Relaxed structures: Ge0.9375Sn0.0625/Hg0.125Mg0.875S0.75Se0.125Te0.125 on In0.3125Ga0.6875As(110)

Each layer is strained to the substrate's lattice, and an alloy is one quasirandom cell.

A superlattice of the two layers (Ge60Hg4Mg28S24Se4Sn4Te4), relaxed in r2SCAN:
128
Lattice="8.184 0 0 0 11.574 0 0 0 32.5683" pbc="T T T"
Ge 2.039 4.456 0.84
Ge 6.162 10.226 0.823
Ge 6.161 4.474 0.902
Ge 2.046 10.221 0.896
Ge 4.103 0.035 1.08
Ge 0.012 0.068 1.099
Ge 4.085 5.84 1.052
Ge 0.024 5.873 1.062
Ge 4.08 1.742 2.89
Ge 0.025 1.753 2.933
Ge 2.065 3.174 2.922
Ge 0.029 7.492 2.907
Ge 4.083 7.481 2.917
Ge 6.145 8.854 2.861
Ge 6.131 3.143 2.963
Ge 2.061 8.946 2.995
Ge 0.003 5.941 4.83
Ge 0.092 0.314 4.938
Ge 4.015 0.357 4.914
Ge 4.099 6.033 4.943
Ge 2.07 4.571 4.953
Ge 6.123 4.567 4.961
Ge 2.078 10.427 4.975
Sn 6.122 10.405 4.952
Sn 0.017 7.48 6.944
Ge 0.02 1.73 6.953
Ge 4.08 1.735 6.96
Ge 6.142 3.141 6.976
Ge 2.049 3.163 6.994
Ge 4.074 7.485 6.974
Ge 2.135 9.015 6.988
Ge 6.047 8.932 7.083
Ge 0.003 0.253 8.94
Ge 4.091 0.277 8.971
Ge 2.061 4.582 9.005
Ge 6.124 4.587 8.982
Ge 0.015 5.941 9.033
Ge 4.075 6.019 8.967
Ge 2.063 10.416 9.011
Ge 6.122 10.408 9.032
Ge 0.01 1.747 10.91
Ge 4.082 1.744 10.94
Ge 6.12 3.148 10.975
Ge 2.062 3.155 10.996
Ge 0.01 7.457 10.952
Ge 4.081 7.478 10.957
Ge 2.044 8.914 10.992
Ge 6.141 8.851 10.955
Ge 0.087 0.289 12.872
Ge 4.012 0.336 12.918
Ge 6.113 4.652 12.943
Ge 2.054 4.657 12.987
Ge 8.172 6.043 12.954
Ge 4.086 6.108 13.014
Ge 2.075 10.434 12.962
Sn 6.121 10.392 13.077
Ge 6.057 2.968 14.746
Ge 0.016 1.738 14.817
Ge 2.124 3.027 14.871
Ge 2.125 8.936 14.929
Ge 4.072 1.524 15.043
Ge 4.02 7.4 15.138
Sn 0.055 7.371 15.208
Ge 6.039 8.787 15.151
Hg 8.116 0.204 16.793
S 2.103 10.112 16.989
Te 6.063 4.104 17.132
Se 2.171 4.011 17.197
Mg 0.179 5.521 17.172
S 6.041 10.003 17.185
Mg 4.106 11.518 17.175
Mg 3.944 5.888 17.252
Hg 2.082 8.633 19.095
Mg 5.917 8.651 19.249
Se 0.007 1.145 19.375
S 4.076 1.115 19.356
Mg 6.072 2.513 19.417
Mg 2.104 2.563 19.377
S 4.125 7.019 19.385
Te 8.081 7.003 19.404
S 2.095 4.068 21.335
S 6.089 4.07 21.311
Mg 4.088 5.543 21.367
S 2.074 9.928 21.378
S 6.091 9.897 21.359
Mg 8.182 11.185 21.381
Mg 4.075 11.282 21.368
Mg 0.005 5.354 21.569
S 0.019 1.2 23.239
Mg 6.111 2.464 23.157
S 4.077 1.143 23.33
Mg 2.081 2.549 23.268
S 4.08 7.028 23.337
Mg 2.068 8.433 23.297
Mg 6.12 8.413 23.326
S 0.02 7.052 23.356
Mg 0.124 5.59 25.279
S 2.155 9.929 25.259
S 6.024 9.865 25.326
Se 2.112 4.043 25.352
Te 6.112 4.024 25.375
Mg 4.012 5.75 25.422
Hg 8.164 11.328 25.381
Mg 4.108 11.394 25.39
Hg 2.119 8.614 27.444
Mg 5.935 8.628 27.418
S 4.074 1.114 27.513
Mg 2.14 2.635 27.486
S 4.151 6.982 27.533
Se 0.043 1.177 27.626
Mg 6.068 2.525 27.639
Te 8.104 6.989 27.59
S 6.104 4.041 29.55
S 2.122 4.054 29.481
Mg 4.116 5.513 29.519
S 6.094 9.946 29.463
S 2.093 9.98 29.626
Mg 4.095 11.346 29.576
Mg 0.023 5.298 29.743
Mg 8.182 11.219 29.663
Mg 6.137 8.48 31.429
Mg 2.073 2.665 31.501
S 0.003 7.028 31.534
S 4.109 7.032 31.514
Mg 2.065 8.45 31.519
S 0.006 1.258 31.573
S 4.109 1.256 31.571
Mg 6.135 2.681 31.572
